Relaxed structures: I4/mcm W5Si3(100) on P6/mmm YSi2(11-20)

3 cells of W5Si3(100) on 5 of YSi2(11-20), with [011] along [1-10-2]; the film is strained by +0.8% and −2.0% in the plane and +0.6% along its normal. The learned potential PET-MAD placed the film on the substrate, for up to three pairs of terminations. DFT then relaxed up to 6 Å on each side of the interface, with the rest of the substrate held and the rest of the film rigid, and the same atoms of each slab alone.

The interface (114 Si, 90 W and 30 Y atoms), relaxed in r2SCAN+rVV10:
234
Lattice="-7.9507 7.0437 0 -11.926 -7.0437 0 0 0 40.32" pbc="T T F"
Si -9.939 -5.813 7.003
Si -17.892 -1.216 7.007
Si -13.916 -1.216 7.007
Si -9.941 -1.216 7.007
Si -5.966 -1.216 7.007
Si -13.915 1.231 7.003
Si -9.939 1.231 7.003
Si -5.964 1.231 7.003
Si -1.988 1.231 7.003
Si -9.941 5.827 7.007
Y -15.906 -3.511 7.272
Y -11.931 -3.51 7.272
Y -7.955 -3.511 7.272
Y -11.931 3.533 7.272
Y -7.955 3.533 7.272
Y -11.929 -7.038 9.062
Si -13.916 -4.719 9.087
Si -9.941 -4.719 9.087
Si -13.918 -2.314 9.09
Si -9.943 -2.314 9.09
Si -5.967 -2.314 9.09
Y -15.904 0.005 9.062
Y -11.929 0.005 9.062
Y -7.954 0.005 9.062
Y -3.978 0.005 9.062
Si -13.916 2.324 9.087
Si -9.941 2.324 9.087
Si -5.965 2.324 9.087
Si -9.943 4.73 9.09
Si -5.967 4.73 9.09
Y -11.928 -3.518 11.118
Y -7.952 -3.519 11.118
Si -17.886 -1.16 11.108
Si -13.911 -1.16 11.108
Si -9.935 -1.16 11.108
Si -5.96 -1.16 11.108
Si -1.985 -1.16 11.108
Si -17.89 1.167 11.106
Si -13.915 1.167 11.106
Si -9.94 1.167 11.106
Si -5.964 1.167 11.106
Si -1.989 1.167 11.106
Y -11.928 3.525 11.118
Y -7.952 3.525 11.118
Y -3.977 3.525 11.118
Si -13.865 -4.711 13.128
Si -9.938 -4.628 13.1
Si -5.98 -2.361 13.147
Si -13.874 -2.349 13.123
Si -9.965 -2.302 13.147
Y -3.939 -0.066 13.095
Y -15.865 -0.013 13.074
Y -11.944 0.026 13.081
Y -7.988 0 13.067
Si -9.955 2.35 13.124
Si -5.93 2.344 13.101
Si -9.94 4.675 13.13
Si -5.961 4.657 13.068
Y -7.947 7.035 13.071
Si -13.921 2.345 13.16
Si -9.943 -5.868 15.048
Si -5.924 1.045 15.009
Y -3.868 3.376 15.043
Y -8.009 -3.435 15.136
Si -17.891 -1.232 15.05
Si -1.908 1.057 15.137
Y -7.927 3.423 15.098
Y -11.968 3.513 15.148
Y -11.901 -3.518 15.215
Si -5.903 -1.291 15.24
Si -13.809 -1.21 15.157
Si -10.04 -1.091 15.154
Si -13.901 1.232 15.205
Si -10.12 1.295 15.201
Si -9.843 5.695 15.221
Y -15.873 -0.106 16.783
Y -8.089 0.252 16.782
Si -5.815 4.36 16.9
Si -13.856 -4.834 17.15
Si -9.746 -4.733 17.149
Y -19.741 -0.022 17.051
Si -5.505 1.949 17.128
Si -10.136 -2.16 17.294
Y -3.632 -0.282 17.273
Y -12.024 0.187 17.387
Si -6.292 -2.097 17.481
Si -9.539 2.529 18.138
Si -13.051 2.916 18.128
Si -14.238 -1.852 18.419
Si -9.306 4.798 18.546
W -7.598 -4.305 18.802
W -6.993 3.117 18.797
W -16.795 -1.977 19.03
W -8.318 -1.723 19.047
W -6.1 0.253 18.979
W -17.577 0.762 19.128
Si -15.138 0.136 19.705
Si -8.526 0.878 19.73
Si -4.659 2.43 19.803
Si -7.24 5.704 19.766
Si -9.887 -3.77 19.861
Si -5.862 -2.24 19.883
W -13.606 2.264 20.6
W -8.84 3.476 20.739
W -14.932 -2.47 20.786
W -10.105 -1.203 20.847
W -4.386 -0.125 20.801
W -11.438 -5.91 20.863
Si -11.892 0.516 21.148
Si -13.204 -4.194 21.214
Si -12.537 -1.835 21.218
Si -1.949 0.506 21.212
Si -11.22 2.846 21.211
Si -10.555 5.209 21.185
W -6.61 1.699 21.45
W -7.869 -3.03 21.476
W -17.134 -0.675 21.519
W -7.238 -0.664 21.522
W -16.45 1.671 21.472
W -5.953 4.053 21.451
W -9.489 1.16 22.14
W -10.819 -3.527 22.198
W -4.976 -2.519 22.203
W -14.264 -0.12 22.153
W -3.674 2.199 22.155
W -8.158 5.851 22.17
Si -10.413 -6.108 23.11
Si -15.942 -2.298 23.092
Si -9.121 -1.465 23.11
Si -5.335 0.122 23.1
Si -14.565 2.43 23.059
Si -7.823 3.264 23.078
W -11.539 -0.83 23.528
W -2.92 -0.506 23.538
W -12.177 1.836 23.525
W -10.223 3.862 23.541
W -12.863 -5.531 23.551
W -13.509 -2.852 23.561
W -8.934 -4.016 24.09
W -6.814 -2.037 24.11
W -16.088 0.307 24.127
W -7.639 0.685 24.098
W -5.525 2.669 24.088
W -6.306 5.383 24.108
Si -13.736 -0.272 24.635
Si -9.99 1.275 24.635
Si -3.155 2.075 24.632
Si -8.668 5.975 24.642
Si -11.304 -3.419 24.651
Si -4.463 -2.618 24.658
W -10.962 -6.009 25.525
W -15.424 -2.373 25.522
W -9.636 -1.313 25.525
W -4.824 -0.025 25.522
W -14.099 2.323 25.522
W -8.311 3.383 25.525
W -13.197 -4.194 26.254
Si -7.894 -3.02 26.254
W -12.53 -1.846 26.257
Si -17.17 -0.672 26.254
Si -7.23 -0.672 26.259
W -11.871 0.502 26.254
W -1.929 0.502 26.257
Si -16.506 1.676 26.259
Si -6.569 1.676 26.254
W -11.204 2.85 26.257
Si -5.905 4.024 26.259
W -10.546 5.197 26.254
W -10.302 -3.666 26.987
W -5.487 -2.371 26.989
W -14.763 -0.023 26.989
W -8.976 1.03 26.987
W -4.162 2.325 26.989
W -7.651 5.726 26.987
Si -11.966 -5.763 27.876
Si -14.423 -2.621 27.875
Si -10.641 -1.067 27.876
Si -3.822 -0.274 27.875
Si -13.098 2.074 27.875
Si -9.316 3.628 27.876
W -7.515 -4.374 28.39
W -16.791 -2.026 28.39
W -8.272 -1.661 28.393
W -6.19 0.322 28.39
W -17.548 0.687 28.393
W -6.947 3.035 28.393
W -12.224 -3.183 28.989
W -1.623 -0.835 28.989
W -12.84 -0.506 28.987
W -10.899 1.513 28.989
W -2.239 1.842 28.987
W -11.515 4.19 28.987
Si -9.806 -3.774 29.397
Si -5.982 -2.266 29.396
Si -15.257 0.082 29.396
Si -8.481 0.922 29.397
Si -4.656 2.43 29.396
Si -7.155 5.618 29.397
W -11.472 -5.872 30.346
W -14.911 -2.512 30.346
W -10.147 -1.176 30.346
W -4.31 -0.164 30.346
W -13.586 2.184 30.346
W -8.822 3.52 30.346
W -7.895 -3.017 31.001
W -17.171 -0.669 31.001
W -7.229 -0.67 30.994
W -16.505 1.678 30.994
W -6.57 1.679 31.001
W -5.904 4.026 30.994
Si -12.532 -1.847 31.343
Si -1.931 0.501 31.343
Si -11.207 2.849 31.343
Si -13.194 -4.195 31.389
Si -11.868 0.501 31.389
Si -10.543 5.197 31.389
W -10.713 -3.553 31.718
W -5.069 -2.485 31.714
W -14.345 -0.137 31.714
W -9.388 1.143 31.718
W -3.744 2.211 31.714
W -8.063 5.839 31.718
Si -15.754 -2.305 32.744
Si -5.153 0.043 32.744
Si -14.428 2.391 32.744
Si -10.635 -6.081 32.755
Si -9.31 -1.385 32.755
Si -7.984 3.311 32.755
W -8.822 -4.021 33.395
W -6.954 -1.999 33.394
W -16.23 0.349 33.394
W -7.496 0.675 33.395
W -5.629 2.697 33.394
W -6.171 5.371 33.395

The strained slab of I4/mcm W5Si3(100) alone (54 Si and 90 W atoms), relaxed in r2SCAN+rVV10:
144
Lattice="-7.9507 7.0437 0 -11.926 -7.0437 0 0 0 28" pbc="T T F"
W -7.535 -4.385 6.877
W -16.811 -2.037 6.877
W -8.201 -1.686 6.875
W -6.21 0.311 6.877
W -17.477 0.662 6.875
W -6.876 3.01 6.875
Si -9.922 -3.749 7.41
Si -5.815 -2.321 7.41
Si -15.09 0.027 7.41
Si -8.597 0.946 7.41
Si -4.49 2.375 7.41
Si -7.271 5.642 7.41
W -11.381 -5.926 8.541
W -14.954 -2.493 8.541
W -10.056 -1.23 8.541
W -4.353 -0.145 8.541
W -13.629 2.202 8.541
W -8.731 3.466 8.541
Si -13.168 -4.21 8.922
Si -12.505 -1.861 8.922
Si -11.843 0.486 8.922
Si -1.904 0.487 8.922
Si -11.18 2.834 8.922
Si -10.518 5.182 8.922
W -7.868 -3.035 9.233
W -17.144 -0.688 9.233
W -7.205 -0.688 9.199
W -16.481 1.66 9.199
W -6.543 1.66 9.233
W -5.88 4.008 9.199
W -10.758 -3.558 9.895
W -4.976 -2.513 9.894
W -14.252 -0.165 9.894
W -9.433 1.138 9.895
W -3.651 2.183 9.894
W -8.108 5.834 9.895
Si -10.429 -6.137 10.843
Si -15.908 -2.282 10.841
Si -9.104 -1.441 10.843
Si -5.307 0.066 10.841
Si -14.583 2.414 10.841
Si -7.779 3.255 10.843
W -12.848 -5.544 11.277
W -13.488 -2.874 11.276
W -11.523 -0.849 11.277
W -2.887 -0.527 11.276
W -12.163 1.821 11.276
W -10.198 3.847 11.277
W -8.934 -4.026 11.844
W -6.802 -2.045 11.844
W -16.078 0.303 11.844
W -7.609 0.67 11.844
W -5.477 2.651 11.844
W -6.284 5.365 11.844
Si -11.296 -3.436 12.383
Si -13.717 -0.291 12.383
Si -9.97 1.26 12.383
Si -3.116 2.057 12.383
Si -12.392 4.405 12.383
Si -8.645 5.956 12.383
W -10.936 -6.027 13.27
W -15.399 -2.39 13.267
W -9.611 -1.331 13.27
W -4.798 -0.042 13.267
W -14.074 2.306 13.267
W -8.286 3.365 13.27
W -13.171 -4.212 13.999
Si -7.868 -3.037 13.999
W -12.504 -1.864 14.001
Si -17.144 -0.689 13.999
Si -7.204 -0.689 14.003
W -11.846 0.484 13.999
W -1.903 0.484 14.001
Si -16.48 1.659 14.003
Si -6.543 1.659 13.999
W -11.179 2.832 14.001
Si -5.879 4.007 14.003
W -10.52 5.18 13.999
W -10.276 -3.683 14.732
W -5.461 -2.389 14.734
W -14.737 -0.041 14.734
W -8.951 1.013 14.732
W -4.136 2.307 14.734
W -7.625 5.709 14.732
Si -11.94 -5.781 15.62
Si -14.397 -2.639 15.62
Si -10.615 -1.085 15.62
Si -3.796 -0.291 15.62
Si -13.072 2.057 15.62
Si -9.29 3.611 15.62
W -7.489 -4.391 16.134
W -16.765 -2.043 16.134
W -8.246 -1.679 16.137
W -6.164 0.305 16.134
W -17.522 0.669 16.137
W -6.921 3.017 16.137
W -12.198 -3.201 16.733
W -1.597 -0.853 16.733
W -12.814 -0.524 16.732
W -10.873 1.495 16.733
W -2.213 1.824 16.732
W -11.489 4.172 16.732
Si -9.78 -3.791 17.142
Si -5.956 -2.283 17.14
Si -15.232 0.065 17.14
Si -8.455 0.905 17.142
Si -4.631 2.413 17.14
Si -7.13 5.601 17.142
W -11.447 -5.889 18.091
W -14.885 -2.53 18.091
W -10.121 -1.193 18.091
W -4.284 -0.182 18.091
W -13.56 2.166 18.091
W -8.796 3.503 18.091
W -7.869 -3.035 18.745
W -17.145 -0.687 18.745
W -7.203 -0.687 18.739
W -16.479 1.66 18.739
W -6.544 1.661 18.745
W -5.878 4.008 18.739
Si -13.168 -4.213 19.134
Si -12.506 -1.864 19.087
Si -11.843 0.483 19.134
Si -1.905 0.484 19.087
Si -11.181 2.832 19.087
Si -10.518 5.179 19.134
W -10.687 -3.57 19.462
W -5.043 -2.502 19.459
W -14.319 -0.154 19.459
W -9.362 1.126 19.462
W -3.718 2.194 19.459
W -8.037 5.822 19.462
Si -10.609 -6.098 20.499
Si -15.728 -2.323 20.489
Si -9.284 -1.402 20.499
Si -5.127 0.025 20.489
Si -14.403 2.373 20.489
Si -7.959 3.293 20.499
W -8.796 -4.038 21.14
W -6.929 -2.016 21.138
W -16.204 0.332 21.138
W -7.471 0.657 21.14
W -5.604 2.68 21.138
W -6.146 5.353 21.14
